Relaxed structures from a DFT study of H at the Σ7 (0001) twist grain boundary in hcp Ru

They can include metastable forms and reference structures, such as a clean host or a free molecule. Learned potentials proposed many of the starting structures, and made any amorphous part.

A periodic cell (HRu252), relaxed in r2SCAN with the first 42 atoms held:
253
Lattice="12.3917 0 0 -6.1959 10.7316 0 0 0 25.8435" pbc="T T T"
Ru 8.261 0 1.094
Ru 2.065 3.577 1.094
Ru -4.131 7.154 1.094
Ru 5.596 0.525 1.155
Ru 2.943 1.006 1.155
Ru 0.365 1.547 1.186
Ru 10.049 2.046 1.155
Ru 7.354 2.487 1.186
Ru 4.674 3.119 1.186
Ru -0.6 4.102 1.155
Ru 9.139 4.584 1.155
Ru 6.561 5.124 1.186
Ru 3.853 5.623 1.155
Ru 1.158 6.065 1.186
Ru -1.523 6.697 1.186
Ru 5.596 7.679 1.155
Ru 2.943 8.161 1.155
Ru 0.365 8.702 1.186
Ru -2.343 9.2 1.155
Ru -5.039 9.642 1.186
Ru 4.674 10.274 1.186
Ru 4.131 0 24.749
Ru 6.796 0.525 24.688
Ru 9.449 1.006 24.688
Ru -0.365 1.547 24.658
Ru 2.343 2.046 24.688
Ru 5.038 2.487 24.658
Ru 7.718 3.119 24.658
Ru -2.065 3.577 24.749
Ru 0.6 4.102 24.688
Ru 3.253 4.584 24.688
Ru 5.831 5.124 24.658
Ru 8.539 5.623 24.688
Ru -1.158 6.065 24.658
Ru 1.522 6.697 24.658
Ru 4.131 7.154 24.749
Ru 6.796 7.679 24.688
Ru -2.943 8.161 24.688
Ru -0.365 8.702 24.658
Ru 2.343 9.2 24.688
Ru 5.038 9.642 24.658
Ru -4.674 10.274 24.658
Ru 4.13 0.001 3.298
Ru 1.485 0.495 3.254
Ru 11.22 1.04 3.254
Ru 8.563 1.528 3.256
Ru 5.88 2.044 3.254
Ru 3.235 2.552 3.255
Ru 0.591 3.077 3.255
Ru -2.066 3.578 3.298
Ru 7.681 4.072 3.254
Ru 5.024 4.617 3.254
Ru 2.367 5.105 3.256
Ru -0.316 5.621 3.254
Ru -2.961 6.129 3.255
Ru 6.786 6.653 3.255
Ru 4.13 7.155 3.298
Ru 1.485 7.649 3.254
Ru -1.172 8.194 3.254
Ru -3.829 8.682 3.256
Ru 5.88 9.198 3.254
Ru 3.235 9.706 3.255
Ru 0.59 10.231 3.255
Ru 8.26 0.001 5.362
Ru 5.604 0.51 5.38
Ru 2.953 1.023 5.379
Ru 0.302 1.534 5.389
Ru 10.029 2.047 5.379
Ru 7.372 2.55 5.391
Ru 4.716 3.073 5.391
Ru 2.065 3.578 5.363
Ru -0.592 4.087 5.379
Ru 9.148 4.6 5.38
Ru 6.497 5.111 5.391
Ru 3.833 5.624 5.379
Ru 1.176 6.127 5.391
Ru -1.48 6.65 5.391
Ru -4.131 7.155 5.362
Ru 5.604 7.663 5.379
Ru 2.952 8.177 5.379
Ru 0.301 8.688 5.391
Ru -2.362 9.201 5.379
Ru -5.019 9.704 5.389
Ru 4.716 10.227 5.389
Ru 1.478 0.507 7.525
Ru 11.211 1.03 7.525
Ru 8.554 1.532 7.539
Ru 5.891 2.046 7.529
Ru 3.241 2.558 7.538
Ru 0.588 3.071 7.538
Ru 7.672 4.084 7.529
Ru 5.017 4.606 7.529
Ru 2.359 5.11 7.54
Ru -0.305 5.623 7.528
Ru -2.955 6.134 7.54
Ru 6.786 6.646 7.538
Ru 1.476 7.661 7.529
Ru -1.179 8.184 7.528
Ru -3.836 8.686 7.539
Ru 5.892 9.198 7.525
Ru 3.24 9.71 7.538
Ru 0.589 10.224 7.54
Ru 4.129 0.001 7.556
Ru -2.068 3.579 7.556
Ru 4.127 7.155 7.556
Ru 8.259 0.001 9.621
Ru 2.063 3.579 9.621
Ru -4.132 7.156 9.621
Ru 5.603 0.503 9.666
Ru 2.962 1.028 9.659
Ru 0.311 1.541 9.656
Ru 10.018 2.054 9.659
Ru 7.363 2.539 9.666
Ru 4.708 3.086 9.666
Ru -0.593 4.082 9.664
Ru 9.153 4.605 9.665
Ru 6.509 5.111 9.666
Ru 3.825 5.628 9.665
Ru 1.168 6.116 9.666
Ru -1.488 6.662 9.666
Ru 5.602 7.653 9.659
Ru 2.956 8.181 9.664
Ru 0.313 8.689 9.667
Ru -2.369 9.205 9.664
Ru -5.022 9.692 9.656
Ru 4.704 10.235 9.656
Ru 1.532 0.475 11.711
Ru 11.21 1.095 11.712
Ru 5.825 2.034 11.739
Ru 7.715 4.034 11.736
Ru 5.037 4.671 11.737
Ru -0.37 5.611 11.737
Ru 1.519 7.612 11.735
Ru -1.16 8.246 11.736
Ru 5.835 9.168 11.712
Ru 4.13 0.001 11.825
Ru 8.533 1.533 11.767
Ru 3.251 2.573 11.766
Ru 0.597 3.057 11.766
Ru -2.068 3.581 11.825
Ru 2.337 5.109 11.767
Ru -2.946 6.152 11.766
Ru 6.794 6.63 11.766
Ru 4.127 7.155 11.825
Ru -3.854 8.687 11.766
Ru 3.249 9.725 11.765
Ru 0.6 10.207 11.766
H 0 0.003 12.924
Ru 2.067 3.578 14.019
Ru -4.128 7.153 14.019
Ru 2.065 10.73 14.019
Ru 10.859 0.472 14.133
Ru 1.179 1.091 14.134
Ru 3.857 1.53 14.078
Ru 6.567 2.029 14.107
Ru 9.141 2.571 14.078
Ru -0.599 3.053 14.079
Ru 4.676 4.03 14.107
Ru 7.353 4.666 14.108
Ru -2.338 5.106 14.078
Ru 0.369 5.607 14.108
Ru 2.946 6.149 14.078
Ru 5.596 6.626 14.078
Ru -1.519 7.609 14.108
Ru 1.157 8.242 14.109
Ru 3.853 8.684 14.078
Ru 6.557 9.164 14.132
Ru -3.248 9.722 14.079
Ru -0.602 10.204 14.078
Ru 4.133 -0.001 16.222
Ru 6.788 0.5 16.178
Ru 9.43 1.027 16.184
Ru -0.311 1.539 16.188
Ru 2.375 2.053 16.185
Ru 5.029 2.537 16.178
Ru 7.684 3.083 16.178
Ru -2.063 3.577 16.222
Ru 0.593 4.079 16.18
Ru 3.239 4.603 16.178
Ru 5.882 5.109 16.178
Ru 8.567 5.626 16.179
Ru -1.168 6.114 16.178
Ru 1.488 6.66 16.177
Ru 4.132 7.154 16.222
Ru 6.79 7.65 16.184
Ru -2.956 8.179 16.18
Ru -0.313 8.688 16.178
Ru 2.37 9.203 16.18
Ru 5.022 9.69 16.188
Ru -4.704 10.232 16.188
Ru 10.913 0.505 18.319
Ru 1.179 1.027 18.319
Ru 3.837 1.53 18.306
Ru 6.499 2.043 18.315
Ru 9.15 2.555 18.306
Ru -0.59 3.068 18.306
Ru 2.067 3.577 18.288
Ru 4.718 4.081 18.315
Ru 7.374 4.604 18.315
Ru -2.361 5.107 18.305
Ru 0.303 5.62 18.316
Ru 2.954 6.131 18.304
Ru 5.605 6.643 18.306
Ru -4.129 7.153 18.288
Ru -1.478 7.658 18.316
Ru 1.178 8.181 18.316
Ru 3.834 8.684 18.306
Ru 6.498 9.196 18.319
Ru -3.241 9.707 18.306
Ru -0.59 10.221 18.305
Ru 2.066 10.73 18.288
Ru 4.132 -0.001 20.482
Ru 6.788 0.509 20.463
Ru 9.439 1.023 20.465
Ru -0.301 1.533 20.455
Ru 2.363 2.046 20.464
Ru 5.02 2.549 20.453
Ru 7.676 3.072 20.453
Ru -2.065 3.577 20.482
Ru 0.593 4.086 20.464
Ru 3.244 4.6 20.464
Ru 5.895 5.11 20.453
Ru 8.559 5.623 20.464
Ru -1.176 6.126 20.453
Ru 1.48 6.649 20.453
Ru 4.131 7.154 20.481
Ru 6.788 7.662 20.464
Ru -2.952 8.176 20.465
Ru -0.301 8.687 20.453
Ru 2.362 9.2 20.465
Ru 5.02 9.703 20.455
Ru -4.715 10.226 20.455
Ru 8.261 -0.001 22.547
Ru 2.065 3.577 22.547
Ru -4.131 7.153 22.547
Ru 10.906 0.494 22.59
Ru 1.171 1.038 22.59
Ru 3.827 1.526 22.589
Ru 6.51 2.043 22.59
Ru 9.155 2.551 22.589
Ru -0.592 3.075 22.589
Ru 4.71 4.071 22.59
Ru 7.367 4.616 22.59
Ru -2.369 5.103 22.589
Ru 0.314 5.62 22.59
Ru 2.959 6.128 22.589
Ru 5.604 6.652 22.589
Ru -1.486 7.648 22.59
Ru 1.17 8.193 22.59
Ru 3.827 8.68 22.589
Ru 6.51 9.197 22.59
Ru -3.236 9.705 22.589
Ru -0.591 10.23 22.588

A periodic cell (HRu252), relaxed in r2SCAN with the first 42 atoms held:
253
Lattice="12.3917 0 0 -6.1959 10.7316 0 0 0 25.8435" pbc="T T T"
Ru 8.261 0 1.094
Ru 2.065 3.577 1.094
Ru -4.131 7.154 1.094
Ru 5.596 0.525 1.155
Ru 2.943 1.006 1.155
Ru 0.365 1.547 1.186
Ru 10.049 2.046 1.155
Ru 7.354 2.487 1.186
Ru 4.674 3.119 1.186
Ru -0.6 4.102 1.155
Ru 9.139 4.584 1.155
Ru 6.561 5.124 1.186
Ru 3.853 5.623 1.155
Ru 1.158 6.065 1.186
Ru -1.523 6.697 1.186
Ru 5.596 7.679 1.155
Ru 2.943 8.161 1.155
Ru 0.365 8.702 1.186
Ru -2.343 9.2 1.155
Ru -5.039 9.642 1.186
Ru 4.674 10.274 1.186
Ru 4.131 0 24.749
Ru 6.796 0.525 24.688
Ru 9.449 1.006 24.688
Ru -0.365 1.547 24.658
Ru 2.343 2.046 24.688
Ru 5.038 2.487 24.658
Ru 7.718 3.119 24.658
Ru -2.065 3.577 24.749
Ru 0.6 4.102 24.688
Ru 3.253 4.584 24.688
Ru 5.831 5.124 24.658
Ru 8.539 5.623 24.688
Ru -1.158 6.065 24.658
Ru 1.522 6.697 24.658
Ru 4.131 7.154 24.749
Ru 6.796 7.679 24.688
Ru -2.943 8.161 24.688
Ru -0.365 8.702 24.658
Ru 2.343 9.2 24.688
Ru 5.038 9.642 24.658
Ru -4.674 10.274 24.658
Ru 1.487 0.492 3.253
Ru 11.222 1.037 3.254
Ru 8.564 1.524 3.256
Ru 5.882 2.041 3.254
Ru 3.237 2.549 3.255
Ru 0.593 3.074 3.255
Ru -2.064 3.575 3.298
Ru 7.683 4.069 3.254
Ru 5.026 4.614 3.254
Ru 2.369 5.101 3.256
Ru -0.314 5.619 3.254
Ru -2.959 6.126 3.255
Ru 6.788 6.65 3.256
Ru 4.132 7.151 3.297
Ru 1.486 7.646 3.254
Ru -1.17 8.191 3.254
Ru -3.827 8.678 3.255
Ru 5.882 9.195 3.254
Ru 3.237 9.703 3.254
Ru 0.592 10.228 3.255
Ru -2.064 10.729 3.298
Ru 5.608 0.503 5.379
Ru 2.957 1.016 5.378
Ru 0.306 1.527 5.388
Ru 10.033 2.04 5.378
Ru 7.376 2.543 5.389
Ru 4.72 3.066 5.391
Ru 2.069 3.571 5.362
Ru -0.588 4.08 5.378
Ru 9.152 4.594 5.38
Ru 6.501 5.104 5.391
Ru 3.837 5.617 5.379
Ru 1.18 6.12 5.39
Ru -1.476 6.643 5.39
Ru -4.127 7.148 5.363
Ru 5.608 7.656 5.379
Ru 2.956 8.169 5.379
Ru 0.305 8.681 5.39
Ru -2.359 9.194 5.379
Ru -5.015 9.697 5.388
Ru 4.72 10.219 5.389
Ru 2.068 10.725 5.362
Ru 1.485 0.495 7.525
Ru 11.219 1.018 7.524
Ru 8.559 1.522 7.538
Ru 5.897 2.034 7.528
Ru 3.246 2.546 7.539
Ru 0.595 3.061 7.533
Ru 7.678 4.072 7.527
Ru 5.022 4.596 7.529
Ru 2.366 5.099 7.54
Ru -0.299 5.612 7.528
Ru -2.95 6.123 7.54
Ru 6.791 6.635 7.539
Ru 1.482 7.65 7.528
Ru -1.174 8.173 7.529
Ru -3.83 8.675 7.54
Ru 5.9 9.186 7.525
Ru 3.243 9.698 7.534
Ru 0.594 10.212 7.539
Ru -2.062 3.569 7.554
Ru 4.134 7.144 7.556
Ru -2.062 10.722 7.556
Ru 2.069 3.566 9.621
Ru 8.265 7.143 9.623
Ru 4.713 10.211 9.645
Ru 2.069 10.717 9.619
Ru 5.611 0.489 9.664
Ru 2.966 1.014 9.665
Ru 0.331 1.524 9.65
Ru 10.025 2.038 9.653
Ru 7.371 2.525 9.665
Ru 4.715 3.07 9.668
Ru -0.584 4.066 9.661
Ru 9.159 4.592 9.666
Ru 6.515 5.098 9.663
Ru 3.834 5.616 9.666
Ru 1.175 6.103 9.665
Ru -1.48 6.648 9.667
Ru 5.611 7.64 9.663
Ru 2.963 8.167 9.664
Ru 0.32 8.675 9.666
Ru -2.362 9.192 9.666
Ru -5.018 9.68 9.662
Ru 1.528 0.444 11.735
Ru 11.254 1.021 11.676
Ru 5.839 2.017 11.736
Ru 7.719 4.024 11.732
Ru 5.044 4.651 11.736
Ru -0.356 5.593 11.735
Ru 1.528 7.595 11.738
Ru -1.152 8.228 11.737
Ru 5.836 9.174 11.729
Ru 8.532 1.518 11.761
Ru 3.256 2.561 11.765
Ru 0.616 3.035 11.757
Ru -2.065 3.584 11.805
Ru 2.345 5.096 11.767
Ru -2.94 6.136 11.764
Ru 6.804 6.609 11.771
Ru 4.133 7.145 11.827
Ru -3.848 8.677 11.767
Ru 3.26 9.713 11.76
Ru 0.607 10.19 11.767
Ru -2.06 10.721 11.827
H 10.564 2.07 13.08
Ru 8.245 0.004 14.017
Ru 2.054 3.585 14.018
Ru 8.256 7.161 14.017
Ru 10.877 0.462 14.126
Ru 1.154 1.097 14.111
Ru 3.845 1.541 14.079
Ru 6.551 2.046 14.118
Ru 9.087 2.606 14.102
Ru -0.568 3.095 14.106
Ru 4.672 4.05 14.111
Ru 7.345 4.68 14.11
Ru -2.35 5.126 14.084
Ru 0.357 5.626 14.113
Ru 2.937 6.161 14.074
Ru 5.589 6.643 14.079
Ru -1.526 7.626 14.112
Ru 1.149 8.261 14.107
Ru 3.848 8.696 14.08
Ru 6.553 9.2 14.108
Ru -3.26 9.738 14.075
Ru -0.602 10.221 14.079
Ru 4.125 0.011 16.221
Ru 6.783 0.513 16.181
Ru 9.423 1.036 16.186
Ru -0.314 1.547 16.188
Ru 2.364 2.061 16.181
Ru 5.017 2.55 16.18
Ru 7.667 3.098 16.196
Ru -2.072 3.592 16.226
Ru 0.593 4.097 16.189
Ru 3.233 4.615 16.181
Ru 5.875 5.125 16.18
Ru 8.559 5.639 16.181
Ru -1.177 6.128 16.181
Ru 1.482 6.673 16.18
Ru 4.124 7.165 16.221
Ru 6.783 7.668 16.178
Ru -2.965 8.192 16.18
Ru -0.319 8.701 16.178
Ru 2.364 9.216 16.178
Ru 5.02 9.702 16.18
Ru -4.714 10.248 16.18
Ru 8.257 0.008 18.288
Ru 10.908 0.514 18.317
Ru 1.173 1.035 18.316
Ru 3.829 1.539 18.306
Ru 6.49 2.052 18.319
Ru 9.143 2.563 18.308
Ru -0.595 3.078 18.309
Ru 2.063 3.586 18.29
Ru 4.712 4.092 18.317
Ru 7.367 4.616 18.318
Ru -2.367 5.118 18.307
Ru 0.297 5.632 18.318
Ru 2.949 6.14 18.305
Ru 5.599 6.655 18.305
Ru -4.135 7.164 18.288
Ru -1.484 7.669 18.316
Ru 1.172 8.191 18.316
Ru 3.829 8.694 18.305
Ru 6.493 9.207 18.316
Ru -3.248 9.717 18.305
Ru -0.596 10.231 18.305
Ru 4.128 0.005 20.482
Ru 6.784 0.514 20.464
Ru 9.436 1.028 20.466
Ru -0.304 1.539 20.454
Ru 2.359 2.051 20.465
Ru 5.016 2.555 20.454
Ru 7.672 3.078 20.455
Ru -2.068 3.583 20.482
Ru 0.589 4.092 20.465
Ru 3.24 4.606 20.465
Ru 5.891 5.117 20.454
Ru 8.555 5.63 20.465
Ru -1.18 6.133 20.455
Ru 1.476 6.655 20.454
Ru 4.128 7.16 20.481
Ru 6.784 7.669 20.464
Ru -2.956 8.183 20.465
Ru -0.304 8.694 20.454
Ru 2.359 9.206 20.464
Ru 5.016 9.71 20.454
Ru -4.72 10.232 20.454
Ru 8.259 0.002 22.547
Ru 2.063 3.58 22.547
Ru -4.133 7.157 22.547
Ru 10.904 0.497 22.59
Ru 1.169 1.041 22.59
Ru 3.825 1.529 22.589
Ru 6.508 2.045 22.59
Ru 9.153 2.554 22.589
Ru -0.594 3.078 22.589
Ru 4.708 4.074 22.59
Ru 7.365 4.619 22.59
Ru -2.371 5.106 22.59
Ru 0.313 5.623 22.59
Ru 2.958 6.131 22.589
Ru 5.602 6.656 22.589
Ru -1.488 7.652 22.59
Ru 1.169 8.196 22.59
Ru 3.825 8.683 22.589
Ru 6.508 9.2 22.59
Ru -3.238 9.708 22.589
Ru -0.594 10.233 22.589

A periodic cell (HRu252), relaxed in r2SCAN with the first 42 atoms held:
253
Lattice="12.3917 0 0 -6.1959 10.7316 0 0 0 25.8435" pbc="T T T"
Ru 8.261 0 1.094
Ru 2.065 3.577 1.094
Ru -4.131 7.154 1.094
Ru 5.596 0.525 1.155
Ru 2.943 1.006 1.155
Ru 0.365 1.547 1.186
Ru 10.049 2.046 1.155
Ru 7.354 2.487 1.186
Ru 4.674 3.119 1.186
Ru -0.6 4.102 1.155
Ru 9.139 4.584 1.155
Ru 6.561 5.124 1.186
Ru 3.853 5.623 1.155
Ru 1.158 6.065 1.186
Ru -1.523 6.697 1.186
Ru 5.596 7.679 1.155
Ru 2.943 8.161 1.155
Ru 0.365 8.702 1.186
Ru -2.343 9.2 1.155
Ru -5.039 9.642 1.186
Ru 4.674 10.274 1.186
Ru 4.131 0 24.749
Ru 6.796 0.525 24.688
Ru 9.449 1.006 24.688
Ru -0.365 1.547 24.658
Ru 2.343 2.046 24.688
Ru 5.038 2.487 24.658
Ru 7.718 3.119 24.658
Ru -2.065 3.577 24.749
Ru 0.6 4.102 24.688
Ru 3.253 4.584 24.688
Ru 5.831 5.124 24.658
Ru 8.539 5.623 24.688
Ru -1.158 6.065 24.658
Ru 1.522 6.697 24.658
Ru 4.131 7.154 24.749
Ru 6.796 7.679 24.688
Ru -2.943 8.161 24.688
Ru -0.365 8.702 24.658
Ru 2.343 9.2 24.688
Ru 5.038 9.642 24.658
Ru -4.674 10.274 24.658
Ru 4.133 0.005 3.297
Ru 1.487 0.499 3.253
Ru 11.222 1.044 3.254
Ru 8.565 1.532 3.256
Ru 5.883 2.049 3.254
Ru 3.237 2.557 3.255
Ru 0.593 3.081 3.255
Ru -2.064 3.582 3.297
Ru 7.683 4.077 3.254
Ru 5.027 4.622 3.254
Ru 2.37 5.11 3.255
Ru -0.313 5.626 3.254
Ru -2.959 6.134 3.256
Ru 6.789 6.658 3.255
Ru 4.132 7.16 3.298
Ru 1.487 7.654 3.254
Ru -1.169 8.199 3.254
Ru -3.827 8.687 3.255
Ru 5.883 9.203 3.254
Ru 3.237 9.711 3.255
Ru 0.593 10.235 3.255
Ru 8.266 0.009 5.363
Ru 5.61 0.519 5.378
Ru 2.958 1.033 5.377
Ru 0.305 1.544 5.389
Ru 10.034 2.056 5.379
Ru 7.377 2.559 5.391
Ru 4.722 3.083 5.388
Ru 2.07 3.588 5.36
Ru -0.588 4.096 5.378
Ru 9.153 4.609 5.379
Ru 6.502 5.121 5.391
Ru 3.839 5.633 5.379
Ru 1.181 6.136 5.39
Ru -1.474 6.659 5.388
Ru -4.126 7.163 5.362
Ru 5.609 7.673 5.379
Ru 2.957 8.186 5.379
Ru 0.307 8.697 5.39
Ru -2.357 9.21 5.378
Ru -5.015 9.713 5.39
Ru 4.721 10.236 5.388
Ru 4.14 0.014 7.55
Ru 1.485 0.523 7.523
Ru 11.217 1.042 7.524
Ru 8.562 1.546 7.54
Ru 5.9 2.06 7.527
Ru 3.251 2.575 7.535
Ru 0.596 3.088 7.535
Ru 7.68 4.099 7.529
Ru 5.025 4.622 7.529
Ru 2.367 5.125 7.539
Ru -0.296 5.638 7.527
Ru -2.947 6.147 7.539
Ru 6.791 6.662 7.539
Ru 1.485 7.675 7.529
Ru -1.17 8.198 7.527
Ru -3.828 8.7 7.535
Ru 5.898 9.213 7.527
Ru 3.249 9.724 7.539
Ru 0.597 10.238 7.54
Ru -2.061 3.592 7.556
Ru 4.136 7.17 7.558
Ru 8.27 0.017 9.623
Ru 2.982 1.053 9.641
Ru 0.311 1.564 9.645
Ru 2.074 3.596 9.618
Ru -4.122 7.17 9.618
Ru 5.613 0.523 9.664
Ru 10.03 2.068 9.665
Ru 7.375 2.558 9.666
Ru 4.719 3.106 9.663
Ru -0.586 4.103 9.665
Ru 9.165 4.623 9.664
Ru 6.52 5.132 9.669
Ru 3.836 5.645 9.667
Ru 1.179 6.134 9.668
Ru -1.478 6.681 9.661
Ru 5.612 7.678 9.668
Ru 2.969 8.2 9.664
Ru 0.323 8.707 9.667
Ru -2.353 9.224 9.658
Ru -5.017 9.713 9.652
Ru 4.718 10.256 9.663
Ru 1.523 0.547 11.669
Ru 11.244 1.115 11.733
Ru 5.841 2.057 11.735
Ru 7.729 4.058 11.736
Ru 5.051 4.694 11.741
Ru -0.358 5.638 11.736
Ru 1.533 7.634 11.736
Ru -1.147 8.268 11.739
Ru -3.831 8.696 11.737
Ru 5.851 9.215 11.735
Ru 4.157 0.018 11.814
Ru 8.544 1.549 11.765
Ru 3.266 2.596 11.767
Ru 0.601 3.071 11.764
Ru -2.055 3.592 11.828
Ru 2.348 5.125 11.764
Ru -2.934 6.175 11.769
Ru 6.8 6.651 11.768
Ru 4.141 7.172 11.826
Ru 3.267 9.746 11.77
Ru 0.603 10.23 11.766
H -4.714 9.894 12.933
Ru 2.06 3.558 14.017
Ru 8.264 7.121 14.03
Ru 2.063 10.714 14.016
Ru 10.859 0.432 14.111
Ru 1.148 1.052 14.111
Ru 3.842 1.514 14.076
Ru 6.552 2.005 14.108
Ru 9.133 2.553 14.08
Ru -0.607 3.025 14.074
Ru 4.662 4.005 14.104
Ru 7.341 4.641 14.111
Ru -2.357 5.091 14.079
Ru 0.358 5.583 14.108
Ru 2.938 6.13 14.081
Ru 5.583 6.601 14.078
Ru -1.532 7.586 14.106
Ru 1.14 8.219 14.11
Ru 3.843 8.671 14.08
Ru -3.241 9.695 14.111
Ru -0.615 10.181 14.076
Ru 6.491 9.134 14.172
Ru 6.779 0.48 16.18
Ru 9.425 1.009 16.178
Ru -0.322 1.515 16.181
Ru 2.358 2.03 16.176
Ru 5.017 2.517 16.176
Ru 7.673 3.062 16.177
Ru 10.322 3.559 16.22
Ru 0.583 4.057 16.18
Ru 3.23 4.584 16.176
Ru 5.871 5.089 16.181
Ru 8.555 5.607 16.181
Ru -1.177 6.095 16.177
Ru 1.478 6.64 16.176
Ru 4.123 7.135 16.225
Ru 6.78 7.62 16.203
Ru -2.963 8.154 16.186
Ru -0.324 8.668 16.183
Ru 2.356 9.186 16.179
Ru 5.003 9.677 16.198
Ru -4.719 10.216 16.192
Ru -2.069 10.715 16.227
Ru 10.906 0.493 18.319
Ru 1.17 1.013 18.317
Ru 3.826 1.516 18.306
Ru 6.49 2.028 18.315
Ru 9.142 2.54 18.304
Ru -0.597 3.052 18.306
Ru 2.059 3.561 18.286
Ru 4.709 4.065 18.315
Ru 7.366 4.588 18.317
Ru -2.368 5.092 18.305
Ru 0.295 5.605 18.315
Ru 2.945 6.115 18.305
Ru 5.595 6.626 18.31
Ru 8.257 7.136 18.295
Ru -1.485 7.642 18.317
Ru 1.17 8.166 18.316
Ru 3.823 8.669 18.309
Ru 6.489 9.181 18.321
Ru -3.248 9.693 18.309
Ru -0.597 10.206 18.306
Ru 2.059 10.717 18.288
Ru 6.783 0.5 20.464
Ru 9.434 1.014 20.465
Ru -0.305 1.524 20.455
Ru 2.358 2.037 20.465
Ru 5.015 2.54 20.453
Ru 7.671 3.062 20.453
Ru 10.323 3.567 20.481
Ru 0.588 4.077 20.464
Ru 3.239 4.59 20.464
Ru 5.89 5.099 20.455
Ru 8.554 5.613 20.465
Ru -1.181 6.116 20.455
Ru 1.475 6.639 20.453
Ru 4.126 7.144 20.484
Ru 6.783 7.653 20.466
Ru -2.956 8.167 20.466
Ru -0.305 8.678 20.455
Ru 2.357 9.191 20.465
Ru 5.014 9.694 20.455
Ru -4.721 10.217 20.454
Ru -2.069 10.722 20.482
Ru 2.062 3.572 22.547
Ru 8.259 7.148 22.548
Ru 2.063 10.726 22.548
Ru 10.904 0.49 22.59
Ru 1.168 1.034 22.59
Ru 3.825 1.521 22.589
Ru 6.508 2.038 22.59
Ru 9.152 2.546 22.589
Ru -0.594 3.071 22.588
Ru 4.707 4.066 22.59
Ru 7.364 4.611 22.591
Ru -2.371 5.098 22.589
Ru 0.312 5.615 22.59
Ru 2.956 6.122 22.59
Ru 5.601 6.648 22.589
Ru -1.488 7.644 22.59
Ru 1.168 8.188 22.59
Ru 3.825 8.675 22.589
Ru 6.508 9.193 22.591
Ru -3.239 9.7 22.59
Ru -0.594 10.226 22.588
